Relaxed structures from a DFT study of the recoil ejection of SiF3 from the surface of Si(111), with one H on each top Si atom, then modified (added HF: 3.5 per nm²)

They can include metastable forms, forms that only their symmetry keeps from distorting, and reference structures, such as a clean host or a free molecule. Many lattices were held, and may come from another functional. Learned potentials proposed many of the starting structures, and made any amorphous part.

A slab (4 F, 22 H and 54 Si atoms), relaxed in r2SCAN with the first 27 atoms held:
80
Lattice="11.531 0 0 -5.7655 9.9861 0 0 0 25.7" pbc="T T F"
H 1.922 1.11 2
H 5.765 1.11 2
H 9.609 1.11 2
H 0 4.438 2
H 3.844 4.438 2
H 7.687 4.438 2
H -1.922 7.767 2
H 1.922 7.767 2
H 5.766 7.767 2
Si 1.922 1.11 3.496
Si 5.765 1.11 3.496
Si 9.609 1.11 3.496
Si 0 4.438 3.496
Si 3.844 4.438 3.496
Si 7.687 4.438 3.496
Si -1.922 7.767 3.496
Si 1.922 7.767 3.496
Si 5.766 7.767 3.496
Si 0 0 4.28
Si 3.844 0 4.28
Si 7.687 0 4.28
Si -1.922 3.329 4.28
Si 1.922 3.329 4.28
Si 5.766 3.329 4.28
Si -3.844 6.657 4.28
Si 0 6.657 4.28
Si 3.844 6.657 4.28
Si -0.004 0.008 6.626
Si 3.843 0.002 6.632
Si -1.919 3.33 6.635
Si 1.924 3.337 6.634
Si 5.754 3.32 6.633
Si 7.691 6.644 6.614
Si 0.009 6.659 6.632
Si 3.85 6.663 6.636
Si 1.912 9.98 6.633
Si 0.009 2.223 7.425
Si 3.829 2.214 7.442
Si 7.683 2.217 7.407
Si 5.775 5.543 7.405
Si -1.917 5.556 7.41
Si 1.933 5.554 7.43
Si -3.85 8.862 7.361
Si -0.012 8.872 7.436
Si 3.846 8.887 7.417
H -3.854 8.824 8.849
Si 5.828 5.491 9.747
Si 3.834 2.238 9.807
Si 7.668 2.192 9.754
Si -0.012 2.261 9.777
Si -1.902 5.542 9.755
Si 1.95 5.574 9.783
Si -0.003 8.87 9.793
Si 3.822 8.967 9.762
H 5.986 6.862 10.281
H 5.074 8.383 10.297
Si 9.593 1.165 10.541
Si 7.727 4.389 10.503
Si 0.014 4.465 10.519
Si 3.881 4.472 10.543
Si 1.952 7.798 10.537
Si 5.748 1.102 10.554
H -3.944 9.871 10.701
Si 1.883 1.363 10.79
Si -1.681 7.594 10.832
H -2.977 8.285 10.998
H 5.783 1.108 12.045
H 9.571 1.156 12.032
H -0.03 4.469 12.008
H 3.906 4.486 12.032
H 1.942 7.8 12.029
H -1.159 7.278 12.191
Si 7.699 4.452 12.822
Si 1.852 1.747 13.108
F 7.639 5.95 13.348
F 1.966 3.314 13.462
F 6.454 3.699 13.462
F 8.991 3.799 13.474
H 0.582 1.252 13.689
H 2.997 1.06 13.752
